Relaxed surfaces of PdCd (P4/mmm)

Miller indices refer to the conventional cell with roughly a = 3.0 Å, c = 3.6 Å. A slab's termination, or an adsorbate's site, needn't be the most stable one. Unless it was free, the lattice is the bulk crystal's, which may come from another functional.

A (101) slab (7 Cd and 7 Pd atoms), relaxed in r2SCAN:
14
Lattice="3.0314 0 0 0 4.7671 0 0 0 28.4173" pbc="T T F"
Cd 1.516 2.524 7.082
Pd 0 0.138 7.329
Pd 0 2.903 9.498
Cd 1.516 0.543 9.571
Pd 0 0.92 11.889
Cd 1.516 3.303 11.852
Cd 1.516 1.368 14.209
Pd 0 3.752 14.209
Pd 0 1.816 16.528
Cd 1.516 4.2 16.566
Cd 1.516 2.193 18.847
Pd 0 4.6 18.919
Pd 0 2.598 21.089
Cd 1.516 0.212 21.335

A (110) slab (7 Cd and 7 Pd atoms), relaxed in r2SCAN:
14
Lattice="3.6792 0 0 0 4.287 0 0 0 27.2409" pbc="T T F"
Cd 1.84 2.143 7.072
Pd 0 0 7.342
Pd 0 2.143 9.3
Cd 1.84 0 9.358
Pd 0 0 11.473
Cd 1.84 2.143 11.471
Cd 1.84 0 13.62
Pd 0 2.143 13.62
Pd 0 0 15.768
Cd 1.84 2.143 15.77
Cd 1.84 0 17.883
Pd 0 2.143 17.941
Pd 0 0 19.899
Cd 1.84 2.143 20.169

A (100) slab (10 Cd and 10 Pd atoms), relaxed in r2SCAN:
20
Lattice="3.0314 0 0 0 7.3584 0 0 0 29.5368" pbc="T T F"
Pd 0 0 7.515
Cd 1.516 1.97 8.64
Cd 1.516 5.389 8.64
Pd 0 0 10.237
Pd 0 3.679 10.223
Cd 1.516 1.834 11.736
Cd 1.516 5.524 11.736
Pd 0 0 13.247
Pd 0 3.679 13.258
Cd 1.516 1.84 14.768
Cd 1.516 5.519 14.768
Pd 0 0 16.278
Pd 0 3.679 16.29
Cd 1.516 1.845 17.801
Cd 1.516 5.513 17.801
Pd 0 0 19.313
Pd 0 3.679 19.299
Cd 1.516 1.71 20.897
Cd 1.516 5.649 20.897
Pd 0 3.679 22.022

A (211) slab (12 Cd and 12 Pd atoms), relaxed in r2SCAN:
24
Lattice="4.7671 0 0 -0.912 5.5752 0 0 0 28.3726" pbc="T T F"
Cd -0.352 2.813 7.198
Pd 3.812 5.539 7.4
Cd 2.353 0.842 8.315
Pd 1.971 3.625 8.484
Pd 0.006 1.633 9.731
Cd -0.403 4.411 9.78
Cd 2.387 2.465 10.988
Pd 1.951 5.273 11.006
Cd 0.47 0.503 12.283
Pd 0.006 3.284 12.279
Pd 2.84 1.34 13.546
Cd 2.384 4.123 13.548
Cd 0.456 2.154 14.824
Pd -0.001 4.937 14.827
Cd 3.282 0.199 16.09
Pd 2.834 2.994 16.094
Pd 0.888 1.004 17.367
Cd 0.453 3.813 17.384
Cd 3.243 1.866 18.593
Pd 2.833 4.645 18.642
Pd 0.869 2.652 19.888
Cd 0.486 5.435 20.058
Pd 3.794 0.738 20.973
Cd 3.192 3.465 21.174
